Relaxed structures from a DFT study of these cases:
- a 2-atom Sn cluster on monolayer WSe2
- a single Sn adatom on monolayer WSe2
- a 3-atom Sn cluster on monolayer WSe2
- a 4-atom Sn cluster on monolayer WSe2
- a 5-atom Sn cluster on monolayer WSe2
- a 6-atom Sn cluster on monolayer WSe2

They can include metastable forms and reference structures, such as a clean host or a free molecule. Learned potentials proposed many of the starting structures, and made any amorphous part.

A slab (Se32Sn4W16), relaxed in r2SCAN+rVV10:
52
Lattice="13.1976 0 0 6.5988 11.4295 0 0 0 21.8" pbc="T T F"
Se 1.65 0.95 1.996
Se 4.95 0.952 2.001
Se 8.247 0.954 2.002
Se 11.55 0.951 2.014
Se 3.301 3.81 1.998
Se 6.6 3.809 2.007
Se 9.896 3.811 2.002
Se 13.195 3.814 1.993
Se 4.95 6.666 1.998
Se 8.249 6.666 2.001
Se 11.547 6.667 1.998
Se 14.847 6.667 1.997
Se 6.601 9.525 1.996
Se 9.899 9.524 1.998
Se 13.197 9.526 1.998
Se 16.492 9.525 1.993
W 3.303 -0.001 3.663
W 6.598 -0.001 3.667
W 4.947 2.855 3.668
W 8.251 2.856 3.672
W 11.549 2.873 3.666
W 14.843 2.862 3.657
W 3.299 5.715 3.663
W 6.6 5.718 3.668
W 9.898 5.715 3.667
W 13.197 5.716 3.662
W 8.251 8.57 3.663
W 11.551 8.57 3.662
W 14.846 8.572 3.662
W 18.141 8.574 3.657
W 6.612 11.422 3.67
W 16.484 11.42 3.666
Se 1.66 0.961 5.321
Se 4.949 0.951 5.337
Se 8.244 0.95 5.338
Se 11.548 0.953 5.309
Se 3.296 3.811 5.33
Se 6.597 3.811 5.332
Se 9.898 3.814 5.338
Se 13.201 3.817 5.334
Se 4.946 6.67 5.33
Se 8.25 6.668 5.336
Se 11.55 6.669 5.331
Se 14.846 6.668 5.328
Se 6.596 9.511 5.321
Se 9.902 9.522 5.332
Se 13.197 9.521 5.331
Se 16.493 9.518 5.334
Sn 11.304 1.101 8.251
Sn 0.95 1.182 8.634
Sn 6.058 10.031 8.642
Sn 8.803 10.167 9.225

A slab (Se32Sn4W16), relaxed in r2SCAN+rVV10:
52
Lattice="13.1976 0 0 6.5988 11.4295 0 0 0 21.8" pbc="T T F"
Se 1.651 0.952 2.007
Se 4.951 0.951 2.007
Se 8.246 0.953 1.992
Se 11.552 0.955 1.998
Se 3.301 3.809 2.007
Se 6.595 3.813 1.997
Se 9.901 3.811 1.994
Se 13.2 3.809 2.003
Se 4.948 6.666 1.999
Se 8.246 6.668 1.999
Se 11.548 6.664 1.994
Se 14.848 6.663 1.998
Se 6.599 9.525 1.999
Se 9.893 9.527 1.997
Se 13.196 9.526 1.993
Se 16.498 9.524 2.007
W 6.602 -0.001 3.668
W 9.901 0.014 3.66
W 1.65 2.857 3.671
W 4.953 2.858 3.67
W 8.248 2.865 3.653
W 11.547 2.857 3.665
W 3.3 5.717 3.669
W 6.597 5.716 3.665
W 9.898 5.715 3.661
W 13.197 5.715 3.665
W 4.961 8.565 3.665
W 8.246 8.573 3.665
W 11.54 8.569 3.654
W 14.837 8.563 3.661
W 6.597 11.428 3.668
W 9.899 11.425 3.67
Se 1.65 0.95 5.335
Se 4.951 0.952 5.343
Se 8.254 0.964 5.314
Se 11.548 0.956 5.338
Se 3.301 3.81 5.335
Se 6.604 3.812 5.333
Se 9.896 3.812 5.329
Se 13.195 3.811 5.332
Se 4.952 6.666 5.337
Se 8.249 6.667 5.329
Se 11.544 6.668 5.329
Se 14.844 6.664 5.338
Se 6.601 9.523 5.337
Se 9.898 9.519 5.333
Se 13.19 9.515 5.314
Se 16.494 9.526 5.307
Sn 16.591 9.425 8.31
Sn 13.74 9.408 8.638
Sn 8.675 0.529 8.66
Sn 5.911 0.445 9.179

A slab (Se32Sn4W16, net moment 2 μB), relaxed in r2SCAN+rVV10:
52
Lattice="13.1976 0 0 6.5988 11.4295 0 0 0 21.8" pbc="T T F"
Se 1.651 0.95 2.006
Se 4.947 0.952 2
Se 8.248 0.956 1.996
Se 11.55 0.953 2.001
Se 3.3 3.807 1.998
Se 6.598 3.811 1.999
Se 9.898 3.81 1.998
Se 13.198 3.808 1.999
Se 4.953 6.668 1.998
Se 8.248 6.67 2
Se 11.546 6.667 1.995
Se 14.846 6.666 1.996
Se 6.599 9.524 2.005
Se 9.897 9.525 2.003
Se 13.197 9.524 1.999
Se 16.498 9.524 1.999
W 6.6 0.007 3.66
W 9.896 0.004 3.661
W 13.196 -0.001 3.67
W 1.65 2.859 3.667
W 4.949 2.857 3.665
W 8.249 2.859 3.664
W 11.548 2.858 3.665
W 3.306 5.712 3.659
W 6.6 5.715 3.664
W 9.896 5.714 3.662
W 13.191 5.713 3.661
W 4.949 8.569 3.667
W 8.249 8.571 3.669
W 11.545 8.568 3.665
W 14.849 8.571 3.661
W 9.901 11.428 3.671
Se 1.649 0.954 5.333
Se 4.951 0.955 5.334
Se 8.248 0.957 5.332
Se 11.546 0.955 5.332
Se 3.301 3.811 5.332
Se 6.599 3.811 5.33
Se 9.898 3.811 5.33
Se 13.197 3.809 5.333
Se 4.95 6.664 5.334
Se 8.249 6.665 5.333
Se 11.544 6.664 5.332
Se 14.848 6.66 5.312
Se 6.597 9.523 5.336
Se 9.901 9.522 5.337
Se 13.197 9.527 5.318
Se 16.497 9.528 5.325
Sn 12.791 8.729 8.434
Sn 14.654 6.573 8.579
Sn 16.47 8.757 8.6
Sn 14.554 9.842 10.258

A slab (Se32Sn4W16), relaxed in PBEsol:
52
Lattice="13.0828 0 0 6.5414 11.33 0 0 0 21.6103" pbc="T T F"
Se 1.635 0.94 1.962
Se 4.904 0.943 1.961
Se 8.175 0.946 1.958
Se 11.453 0.941 1.978
Se 3.271 3.776 1.958
Se 6.543 3.776 1.965
Se 9.81 3.777 1.958
Se 13.082 3.78 1.952
Se 4.907 6.609 1.958
Se 8.177 6.611 1.961
Se 11.446 6.609 1.955
Se 14.718 6.609 1.954
Se 6.544 9.444 1.962
Se 9.811 9.442 1.961
Se 13.082 9.443 1.955
Se 16.351 9.441 1.952
W 6.542 0 3.632
W 4.904 2.83 3.634
W 8.18 2.83 3.637
W 14.713 2.837 3.628
W 11.449 2.851 3.632
W 6.542 5.668 3.634
W 9.813 5.665 3.632
W 13.083 5.667 3.627
W 16.352 5.666 3.629
W 8.18 8.496 3.636
W 11.45 8.496 3.628
W 14.717 8.497 3.627
W 17.982 8.499 3.628
W 6.556 11.321 3.647
W 9.815 11.328 3.635
W 16.338 11.32 3.632
Se 4.909 0.943 5.311
Se 8.173 0.942 5.313
Se 11.444 0.947 5.281
Se 1.646 0.956 5.308
Se 3.268 3.779 5.306
Se 6.54 3.778 5.306
Se 9.812 3.781 5.312
Se 13.086 3.786 5.311
Se 4.902 6.61 5.305
Se 8.179 6.607 5.311
Se 11.451 6.61 5.303
Se 14.716 6.61 5.301
Se 6.537 9.426 5.308
Se 9.82 9.437 5.312
Se 13.083 9.438 5.303
Se 16.347 9.434 5.311
Sn 11.177 1.109 8.148
Sn 0.94 1.18 8.511
Sn 5.986 9.934 8.514
Sn 8.696 10.083 9.231

A slab (Se32Sn4W16), relaxed in rev-vdW-DF2:
52
Lattice="13.2181 0 0 6.609 11.4472 0 0 0 21.8338" pbc="T T F"
Se 1.655 0.952 1.986
Se 4.958 0.953 1.991
Se 8.259 0.954 1.99
Se 11.567 0.953 2.002
Se 3.307 3.816 1.988
Se 6.61 3.815 1.995
Se 9.912 3.818 1.99
Se 13.216 3.821 1.982
Se 4.958 6.675 1.987
Se 8.263 6.677 1.991
Se 11.564 6.676 1.988
Se 14.87 6.678 1.987
Se 6.613 9.538 1.985
Se 9.913 9.54 1.99
Se 13.218 9.541 1.988
Se 16.517 9.539 1.982
W 3.307 -0.001 3.671
W 6.609 0 3.673
W 4.955 2.86 3.673
W 8.265 2.86 3.675
W 11.567 2.878 3.67
W 14.866 2.867 3.662
W 6.61 5.726 3.673
W 9.914 5.724 3.673
W 13.218 5.725 3.668
W 16.521 5.724 3.669
W 8.264 8.583 3.671
W 11.569 8.584 3.667
W 14.869 8.585 3.668
W 18.169 8.587 3.662
W 6.622 11.439 3.674
W 16.509 11.438 3.67
Se 1.659 0.964 5.346
Se 11.567 0.953 5.328
Se 6.604 9.528 5.346
Se 4.958 0.954 5.358
Se 8.259 0.953 5.359
Se 3.3 3.817 5.352
Se 6.608 3.816 5.354
Se 9.913 3.819 5.359
Se 13.222 3.822 5.356
Se 4.954 6.681 5.352
Se 8.262 6.676 5.357
Se 11.569 6.68 5.353
Se 14.87 6.678 5.351
Se 9.919 9.536 5.356
Se 13.217 9.536 5.353
Se 16.519 9.533 5.356
Sn 11.314 1.105 8.314
Sn 0.978 1.184 8.662
Sn 6.079 10.019 8.666
Sn 8.869 10.15 9.212

A slab (Se32Sn4W16, net moment 2 μB), relaxed in PBEsol:
52
Lattice="13.0828 0 0 6.5414 11.33 0 0 0 21.6103" pbc="T T F"
Se 1.635 0.942 1.965
Se 4.905 0.943 1.959
Se 8.177 0.946 1.955
Se 11.448 0.943 1.96
Se 3.27 3.775 1.957
Se 6.54 3.778 1.955
Se 9.813 3.777 1.955
Se 13.083 3.776 1.958
Se 4.908 6.612 1.956
Se 8.176 6.613 1.958
Se 11.446 6.612 1.955
Se 14.717 6.609 1.958
Se 6.54 9.44 1.965
Se 9.813 9.441 1.965
Se 13.083 9.44 1.964
Se 16.354 9.44 1.963
W 6.543 0.007 3.63
W 9.809 0.006 3.63
W 13.08 -0.001 3.637
W 1.636 2.834 3.634
W 4.907 2.833 3.63
W 8.177 2.836 3.628
W 11.446 2.834 3.631
W 3.279 5.663 3.627
W 6.543 5.665 3.628
W 9.811 5.665 3.627
W 13.074 5.663 3.629
W 4.906 8.493 3.638
W 8.177 8.496 3.637
W 11.446 8.493 3.637
W 14.719 8.495 3.635
W 9.815 11.329 3.637
Se 1.635 0.945 5.307
Se 4.908 0.949 5.308
Se 11.445 0.948 5.307
Se 8.177 0.953 5.307
Se 3.273 3.776 5.308
Se 6.543 3.778 5.302
Se 9.81 3.779 5.302
Se 13.081 3.775 5.309
Se 4.909 6.605 5.312
Se 8.177 6.604 5.305
Se 11.444 6.606 5.313
Se 14.719 6.6 5.287
Se 6.541 9.44 5.313
Se 9.814 9.44 5.314
Se 13.081 9.443 5.305
Se 16.355 9.443 5.309
Sn 12.801 8.534 8.251
Sn 16.486 8.481 8.31
Sn 14.615 6.318 8.372
Sn 14.636 9.484 10.098

A slab (Se32Sn4W16), relaxed in rev-vdW-DF2:
52
Lattice="13.2181 0 0 6.609 11.4472 0 0 0 21.8338" pbc="T T F"
Se 1.653 0.956 1.99
Se 4.96 0.954 1.99
Se 8.261 0.953 1.99
Se 11.562 0.954 1.989
Se 3.305 3.819 1.99
Se 6.609 3.814 1.984
Se 9.913 3.814 1.984
Se 13.218 3.817 1.988
Se 4.957 6.676 1.982
Se 8.261 6.676 1.981
Se 11.565 6.676 1.983
Se 14.871 6.685 1.997
Se 6.608 9.54 1.982
Se 9.915 9.54 1.982
Se 13.225 9.535 2.001
Se 16.516 9.536 2.004
W 6.61 0.007 3.673
W 9.912 0.009 3.674
W 13.216 -0.001 3.668
W 4.959 2.864 3.67
W 8.261 2.865 3.667
W 11.564 2.864 3.669
W 14.87 2.865 3.671
W 3.311 5.725 3.671
W 6.611 5.722 3.663
W 9.911 5.722 3.663
W 13.212 5.724 3.669
W 4.968 8.579 3.666
W 8.262 8.585 3.662
W 11.556 8.579 3.666
W 14.869 8.578 3.696
W 9.915 11.446 3.669
Se 1.652 0.953 5.349
Se 9.911 3.818 5.349
Se 8.261 6.677 5.346
Se 16.544 9.542 5.349
Se 4.954 0.959 5.355
Se 8.261 0.964 5.363
Se 11.569 0.959 5.355
Se 3.307 3.815 5.354
Se 6.612 3.819 5.35
Se 13.215 3.815 5.354
Se 4.966 6.674 5.356
Se 11.558 6.673 5.355
Se 14.869 6.658 5.358
Se 6.616 9.539 5.35
Se 9.909 9.537 5.351
Se 13.196 9.543 5.35
Sn 17.333 8.803 8.381
Sn 12.503 8.733 8.455
Sn 14.946 7.223 8.727
Sn 14.897 10.249 8.771

A slab (Se32Sn5W16), relaxed in r2SCAN+rVV10:
53
Lattice="13.1976 0 0 6.5988 11.4295 0 0 0 21.8" pbc="T T F"
Se 1.64 0.955 2.013
Se 4.957 0.956 1.967
Se 8.256 0.953 2.012
Se 11.548 0.952 2.024
Se 3.291 3.822 1.988
Se 6.61 3.819 1.99
Se 9.906 3.805 2.013
Se 13.189 3.806 2.008
Se 4.95 6.676 2.005
Se 8.248 6.659 1.996
Se 11.548 6.657 1.997
Se 14.847 6.665 1.999
Se 6.587 9.53 2.001
Se 9.898 9.515 1.995
Se 13.201 9.522 1.997
Se 16.506 9.53 2.006
W 3.314 0.005 3.643
W 4.948 2.864 3.632
W 6.59 0.004 3.657
W 8.245 2.863 3.668
W 11.55 2.856 3.687
W 14.847 2.872 3.663
W 6.598 5.716 3.665
W 9.898 5.715 3.669
W 13.195 5.713 3.668
W 16.497 5.718 3.663
W 8.231 8.565 3.654
W 11.551 8.555 3.655
W 14.858 8.568 3.658
W 18.147 8.575 3.677
W 6.596 11.417 3.684
W 16.496 11.423 3.684
Se 1.672 0.951 5.322
Se 4.946 0.973 5.291
Se 8.234 0.955 5.339
Se 3.311 3.811 5.325
Se 6.586 3.808 5.327
Se 9.892 3.814 5.34
Se 13.206 3.815 5.341
Se 4.949 6.664 5.332
Se 8.247 6.67 5.333
Se 11.548 6.663 5.34
Se 14.848 6.668 5.333
Se 6.606 9.515 5.349
Se 9.893 9.523 5.289
Se 13.2 9.521 5.307
Se 16.492 9.517 5.346
Se 11.548 0.948 5.351
Sn 9.836 9.274 8.202
Sn 1.821 0.473 8.27
Sn 12.883 9.432 8.38
Sn 7.414 0.711 8.508
Sn 4.629 0.513 8.743

A slab (Se32Sn5W16, net moment 2 μB), relaxed in r2SCAN+rVV10:
53
Lattice="13.1976 0 0 6.5988 11.4295 0 0 0 21.8" pbc="T T F"
Se 1.648 0.953 1.992
Se 4.952 0.952 1.995
Se 8.248 0.952 2.002
Se 11.551 0.951 2.006
Se 3.3 3.814 1.995
Se 6.601 3.811 2.002
Se 9.899 3.81 2.006
Se 13.194 3.811 1.996
Se 4.949 6.668 2.001
Se 8.249 6.663 2
Se 11.547 6.666 2
Se 14.847 6.667 1.999
Se 6.595 9.529 2.001
Se 9.9 9.524 1.997
Se 13.199 9.524 1.998
Se 16.495 9.522 1.998
W 0.004 0.002 3.671
W 3.302 0.005 3.657
W 4.947 2.859 3.66
W 8.249 2.856 3.669
W 11.551 2.86 3.669
W 14.846 2.864 3.656
W 6.6 5.715 3.668
W 9.899 5.717 3.67
W 13.198 5.715 3.663
W 16.496 5.716 3.665
W 8.244 8.568 3.658
W 11.555 8.57 3.662
W 14.846 8.571 3.664
W 18.14 8.572 3.664
W 13.197 11.426 3.666
W 16.493 11.423 3.663
Se 8.248 0.949 5.334
Se 1.656 0.964 5.318
Se 4.951 0.954 5.329
Se 11.546 0.952 5.332
Se 3.299 3.811 5.33
Se 6.596 3.809 5.331
Se 9.899 3.81 5.336
Se 13.201 3.81 5.335
Se 4.947 6.668 5.332
Se 8.248 6.669 5.335
Se 11.551 6.668 5.334
Se 14.846 6.667 5.331
Se 6.599 9.518 5.331
Se 9.895 9.522 5.309
Se 13.199 9.522 5.336
Se 16.493 9.521 5.335
Sn 12.632 1.459 8.464
Sn 9.6 9.414 8.466
Sn 4.922 0.131 8.792
Sn 6.767 10.095 8.795
Sn 2.188 0.826 8.851

A slab (Se32Sn5W16), relaxed in r2SCAN+rVV10:
53
Lattice="13.1976 0 0 6.5988 11.4295 0 0 0 21.8" pbc="T T F"
Se 8.248 0.948 2.002
Se 11.549 0.949 1.997
Se 1.647 0.951 2
Se 4.946 0.951 2.005
Se 3.3 3.81 2.001
Se 6.595 3.809 1.997
Se 9.897 3.808 1.988
Se 13.203 3.811 1.994
Se 4.946 6.673 2.003
Se 8.247 6.667 1.987
Se 11.552 6.67 1.992
Se 14.851 6.67 2
Se 6.596 9.525 2.018
Se 9.9 9.526 2.003
Se 13.201 9.525 2
Se 16.499 9.524 2.004
W 3.292 0.005 3.668
W 13.197 0.011 3.674
W 1.65 2.856 3.663
W 4.948 2.858 3.667
W 8.249 2.859 3.66
W 11.548 2.861 3.652
W 3.3 5.715 3.667
W 6.596 5.715 3.659
W 9.9 5.714 3.65
W 13.2 5.716 3.66
W 8.256 8.559 3.663
W 11.556 8.569 3.664
W 14.849 8.573 3.667
W 18.136 8.57 3.678
W 13.196 11.427 3.668
W 16.499 11.427 3.667
Se 1.646 0.959 5.343
Se 4.948 0.953 5.335
Se 8.248 0.956 5.329
Se 11.544 0.966 5.325
Se 3.298 3.809 5.331
Se 6.601 3.811 5.329
Se 9.9 3.813 5.32
Se 13.196 3.812 5.324
Se 4.95 6.661 5.339
Se 8.252 6.654 5.313
Se 11.548 6.663 5.328
Se 14.846 6.666 5.332
Se 6.601 9.522 5.342
Se 9.901 9.517 5.317
Se 13.199 9.523 5.335
Se 16.492 9.526 5.343
Sn 19.263 10.511 8.103
Sn 10.365 9.174 8.401
Sn 7.922 7.775 8.672
Sn 8.327 10.569 9.808
Sn 5.761 8.526 10.207

A slab (Se32Sn5W16), relaxed in r2SCAN+rVV10:
53
Lattice="13.1976 0 0 6.5988 11.4295 0 0 0 21.8" pbc="T T F"
Se 1.651 0.953 1.999
Se 4.948 0.953 1.999
Se 8.247 0.952 2.001
Se 11.55 0.952 1.996
Se 3.3 3.81 2.004
Se 6.596 3.812 1.998
Se 9.899 3.812 1.996
Se 13.198 3.81 2.002
Se 4.949 6.667 2.002
Se 8.248 6.668 2
Se 11.55 6.668 2
Se 14.847 6.667 2.004
Se 6.599 9.524 2
Se 9.899 9.525 2
Se 13.198 9.524 1.999
Se 16.497 9.521 1.997
W 0.003 0 3.662
W 3.299 -0.001 3.664
W 1.649 2.856 3.667
W 4.951 2.857 3.666
W 8.247 2.865 3.66
W 11.546 2.856 3.664
W 3.3 5.715 3.668
W 6.599 5.715 3.666
W 9.899 5.717 3.661
W 13.196 5.715 3.667
W 4.949 8.572 3.666
W 8.248 8.572 3.665
W 11.548 8.573 3.665
W 14.848 8.574 3.666
W 13.192 11.427 3.664
W 16.503 11.424 3.658
Se 11.548 0.95 5.327
Se 1.65 0.951 5.331
Se 4.949 0.951 5.332
Se 8.253 0.954 5.314
Se 3.3 3.808 5.332
Se 6.599 3.812 5.334
Se 9.897 3.813 5.326
Se 13.194 3.808 5.333
Se 4.95 6.668 5.332
Se 8.249 6.667 5.33
Se 11.547 6.668 5.331
Se 14.846 6.668 5.332
Se 6.599 9.525 5.33
Se 9.897 9.524 5.331
Se 13.197 9.525 5.333
Se 16.499 9.524 5.333
Sn 7.399 0.541 8.308
Sn 10.696 2.333 8.463
Sn 8.135 3.023 9.417
Sn 16.412 11.354 9.624
Sn 8.826 1.541 11.711

A slab (Se32Sn5W16), relaxed in r2SCAN+rVV10:
53
Lattice="13.1976 0 0 6.5988 11.4295 0 0 0 21.8" pbc="T T F"
Se 1.65 0.949 2.001
Se 4.949 0.95 2.003
Se 8.247 0.952 2.004
Se 11.547 0.951 2.003
Se 3.301 3.804 1.994
Se 6.6 3.807 1.999
Se 9.896 3.81 2.003
Se 13.193 3.807 1.995
Se 4.957 6.672 1.986
Se 8.251 6.668 2.002
Se 11.544 6.668 2.002
Se 14.843 6.672 1.993
Se 6.601 9.527 2.001
Se 9.9 9.525 2.006
Se 13.196 9.525 2.004
Se 16.495 9.527 1.998
W 3.308 5.722 3.643
W 0 0 3.667
W 3.3 0.002 3.671
W 6.599 0 3.669
W 9.897 -0.001 3.668
W 4.954 2.854 3.665
W 8.247 2.857 3.668
W 11.547 2.857 3.665
W 14.84 2.855 3.661
W 6.598 5.714 3.662
W 9.898 5.714 3.669
W 13.193 5.709 3.661
W 4.949 8.573 3.661
W 8.249 8.572 3.668
W 11.55 8.572 3.671
W 14.848 8.577 3.665
Se 1.648 0.955 5.336
Se 4.95 0.954 5.337
Se 8.249 0.953 5.335
Se 11.547 0.952 5.332
Se 3.296 3.822 5.302
Se 6.598 3.812 5.335
Se 9.898 3.809 5.333
Se 13.194 3.808 5.333
Se 4.949 6.669 5.324
Se 8.244 6.665 5.333
Se 11.55 6.664 5.335
Se 14.856 6.658 5.306
Se 6.596 9.524 5.331
Se 9.898 9.524 5.335
Se 13.2 9.524 5.337
Se 16.5 9.523 5.334
Sn 3.565 3.467 8.391
Sn 15.015 6.934 8.464
Sn 4.291 5.985 9.446
Sn 14.385 4.42 9.593
Sn 16.037 5.2 11.738

A slab (Se32Sn5W16), relaxed in PBEsol:
53
Lattice="13.0828 0 0 6.5414 11.33 0 0 0 21.6103" pbc="T T F"
Se 11.447 6.607 1.947
Se 9.81 9.443 1.945
Se 13.086 9.446 1.95
Se 1.631 0.945 1.979
Se 4.908 0.948 1.965
Se 8.179 0.943 1.962
Se 11.45 0.942 1.964
Se 3.269 3.773 1.959
Se 6.535 3.774 1.966
Se 9.811 3.771 1.962
Se 13.084 3.771 1.956
Se 4.906 6.609 1.959
Se 8.174 6.61 1.957
Se 14.723 6.609 1.952
Se 6.541 9.449 1.963
Se 16.358 9.447 1.959
W 9.813 0.002 3.637
W 4.896 2.839 3.64
W 8.174 2.829 3.637
W 11.45 2.828 3.634
W 14.718 2.845 3.641
W 3.271 5.663 3.629
W 6.54 5.667 3.633
W 9.813 5.667 3.627
W 13.084 5.668 3.619
W 4.908 8.498 3.632
W 8.177 8.5 3.628
W 11.45 8.498 3.616
W 14.72 8.5 3.624
W 9.818 11.317 3.63
W 13.089 11.325 3.634
W 19.614 11.328 3.649
Se 1.639 0.943 5.326
Se 4.905 0.932 5.297
Se 8.176 0.942 5.314
Se 11.444 0.947 5.322
Se 3.262 3.785 5.322
Se 6.54 3.781 5.31
Se 9.812 3.779 5.304
Se 13.08 3.787 5.303
Se 4.904 6.609 5.305
Se 8.179 6.61 5.304
Se 11.451 6.611 5.294
Se 14.717 6.613 5.298
Se 6.543 9.435 5.316
Se 9.819 9.433 5.291
Se 13.084 9.435 5.304
Se 16.353 9.439 5.305
Sn 1.246 2.139 7.976
Sn 5.207 0.202 8.254
Sn 9.112 10.429 8.525
Sn 3.392 1.737 9.779
Sn 0.569 0.247 10.082

A slab (Se32Sn5W16, net moment 2 μB), relaxed in rev-vdW-DF2:
53
Lattice="13.2181 0 0 6.609 11.4472 0 0 0 21.8338" pbc="T T F"
Se 1.651 0.954 1.986
Se 4.957 0.954 1.986
Se 8.262 0.954 1.991
Se 11.569 0.954 1.998
Se 3.305 3.817 1.988
Se 6.611 3.815 1.992
Se 9.915 3.813 1.997
Se 13.214 3.815 1.989
Se 4.958 6.678 1.988
Se 8.262 6.675 1.987
Se 11.565 6.675 1.986
Se 14.87 6.678 1.986
Se 6.606 9.545 1.987
Se 9.914 9.54 1.985
Se 13.221 9.539 1.984
Se 16.521 9.539 1.986
W 0.003 0 3.678
W 3.306 0.004 3.666
W 4.955 2.864 3.667
W 8.261 2.86 3.676
W 11.569 2.862 3.679
W 14.869 2.866 3.667
W 6.609 5.724 3.671
W 9.915 5.725 3.673
W 13.219 5.726 3.666
W 16.522 5.726 3.669
W 8.253 8.583 3.662
W 11.573 8.582 3.665
W 14.872 8.584 3.667
W 18.171 8.586 3.668
W 13.218 11.444 3.67
W 16.52 11.441 3.67
Se 4.961 0.953 5.349
Se 9.911 9.533 5.325
Se 8.259 0.95 5.356
Se 1.65 0.966 5.354
Se 11.566 0.951 5.361
Se 3.304 3.82 5.355
Se 6.607 3.817 5.355
Se 9.913 3.817 5.36
Se 13.223 3.82 5.358
Se 4.956 6.678 5.352
Se 8.26 6.678 5.354
Se 11.569 6.678 5.355
Se 14.871 6.678 5.352
Se 6.607 9.534 5.356
Se 13.22 9.536 5.355
Se 16.52 9.534 5.355
Sn 13.062 1.621 8.357
Sn 9.81 9.364 8.468
Sn 11.908 11.43 8.559
Sn 2.586 0.832 8.888
Sn 7.031 10.231 8.973

A slab (Se32Sn5W16), relaxed in PBEsol:
53
Lattice="13.0828 0 0 6.5414 11.33 0 0 0 21.6103" pbc="T T F"
Se 1.638 0.946 1.958
Se 4.907 0.944 1.959
Se 8.174 0.943 1.962
Se 11.448 0.946 1.958
Se 3.27 3.777 1.964
Se 6.538 3.78 1.957
Se 9.815 3.776 1.957
Se 13.08 3.776 1.964
Se 4.905 6.609 1.961
Se 8.175 6.61 1.958
Se 11.451 6.611 1.959
Se 14.718 6.608 1.964
Se 6.541 9.439 1.958
Se 9.812 9.441 1.959
Se 13.083 9.442 1.959
Se 16.355 9.437 1.957
W 0.003 0 3.627
W 3.272 -0.001 3.631
W 1.634 2.83 3.635
W 4.909 2.831 3.633
W 8.175 2.84 3.628
W 11.444 2.83 3.636
W 3.271 5.665 3.636
W 6.541 5.666 3.634
W 9.814 5.668 3.627
W 13.081 5.665 3.636
W 4.906 8.497 3.634
W 8.177 8.498 3.632
W 11.447 8.499 3.632
W 14.718 8.5 3.633
W 13.077 11.327 3.633
W 16.359 11.324 3.627
Se 1.636 0.941 5.305
Se 4.906 0.943 5.31
Se 8.18 0.947 5.294
Se 11.447 0.939 5.307
Se 3.271 3.775 5.307
Se 6.542 3.778 5.31
Se 9.808 3.78 5.306
Se 13.08 3.775 5.312
Se 4.907 6.61 5.308
Se 8.179 6.609 5.304
Se 11.445 6.612 5.306
Se 14.717 6.611 5.307
Se 6.542 9.443 5.304
Se 9.812 9.442 5.305
Se 13.083 9.443 5.31
Se 16.355 9.441 5.309
Sn 7.242 0.495 8.193
Sn 10.494 2.277 8.294
Sn 7.966 2.967 9.332
Sn 16.204 11.198 9.492
Sn 8.697 1.468 11.597

A slab (Se32Sn5W16), relaxed in rev-vdW-DF2:
53
Lattice="13.2181 0 0 6.609 11.4472 0 0 0 21.8338" pbc="T T F"
Se 1.655 0.955 1.988
Se 4.955 0.954 1.987
Se 8.26 0.954 1.989
Se 11.567 0.954 1.985
Se 3.305 3.815 1.993
Se 6.607 3.818 1.987
Se 9.914 3.816 1.985
Se 13.217 3.816 1.992
Se 4.958 6.678 1.992
Se 8.259 6.678 1.989
Se 11.569 6.679 1.989
Se 14.87 6.676 1.993
Se 6.609 9.537 1.989
Se 9.914 9.54 1.99
Se 13.217 9.538 1.988
Se 16.524 9.536 1.987
W 0.003 0 3.666
W 3.304 0 3.671
W 1.651 2.86 3.672
W 4.959 2.861 3.671
W 8.259 2.869 3.666
W 11.564 2.86 3.671
W 3.305 5.724 3.673
W 6.609 5.724 3.673
W 9.915 5.726 3.665
W 13.216 5.723 3.673
W 4.957 8.585 3.673
W 8.262 8.585 3.671
W 11.566 8.586 3.671
W 14.871 8.588 3.671
W 13.212 11.444 3.668
W 16.528 11.442 3.664
Se 8.264 0.955 5.337
Se 11.566 0.95 5.349
Se 9.911 3.819 5.349
Se 1.651 0.952 5.353
Se 4.957 0.953 5.354
Se 3.305 3.814 5.354
Se 6.61 3.816 5.356
Se 13.216 3.813 5.356
Se 4.957 6.678 5.355
Se 8.264 6.678 5.352
Se 11.564 6.678 5.354
Se 14.87 6.679 5.354
Se 6.61 9.541 5.352
Se 9.913 9.539 5.353
Se 13.218 9.54 5.354
Se 16.523 9.539 5.356
Sn 7.352 0.5 8.344
Sn 10.682 2.331 8.452
Sn 8.102 3.016 9.449
Sn 16.431 11.329 9.621
Sn 8.838 1.505 11.748

A slab (Se32Sn6W16), relaxed in r2SCAN+rVV10:
54
Lattice="13.1976 0 0 6.5988 11.4295 0 0 0 21.8" pbc="T T F"
Se 1.652 0.951 2.006
Se 4.947 0.953 2.002
Se 8.251 0.953 2
Se 11.55 0.953 2.005
Se 3.296 3.808 2.001
Se 6.598 3.813 1.999
Se 9.901 3.803 1.991
Se 13.197 3.805 2.003
Se 4.946 6.667 1.999
Se 8.243 6.672 2.003
Se 11.556 6.665 1.991
Se 14.85 6.665 1.996
Se 6.603 9.526 2.012
Se 9.894 9.528 1.994
Se 13.199 9.528 1.993
Se 16.501 9.526 2.003
W 9.9 5.708 3.649
W 11.542 8.578 3.649
W 6.598 0 3.661
W 9.9 0.001 3.669
W 13.198 0.008 3.674
W 1.649 2.852 3.668
W 4.947 2.858 3.665
W 8.245 2.86 3.658
W 11.546 2.856 3.669
W 6.589 5.714 3.666
W 13.204 5.711 3.662
W 16.493 5.711 3.662
W 4.946 8.567 3.666
W 8.257 8.577 3.673
W 14.845 8.57 3.661
W 9.896 11.426 3.668
Se 1.655 0.951 5.341
Se 4.952 0.954 5.33
Se 8.247 0.955 5.327
Se 11.546 0.956 5.343
Se 3.299 3.808 5.331
Se 6.6 3.808 5.334
Se 9.899 3.811 5.324
Se 13.192 3.813 5.337
Se 4.943 6.663 5.331
Se 8.247 6.666 5.327
Se 11.549 6.669 5.3
Se 14.849 6.668 5.33
Se 6.606 9.527 5.334
Se 9.908 9.529 5.346
Se 13.196 9.524 5.322
Se 16.494 9.523 5.332
Sn 12.126 6.786 8.238
Sn 7.33 6.983 8.2
Sn 7.656 9.868 8.495
Sn 11.783 3.922 8.628
Sn 9.864 8.348 9.237
Sn 9.577 5.462 9.285
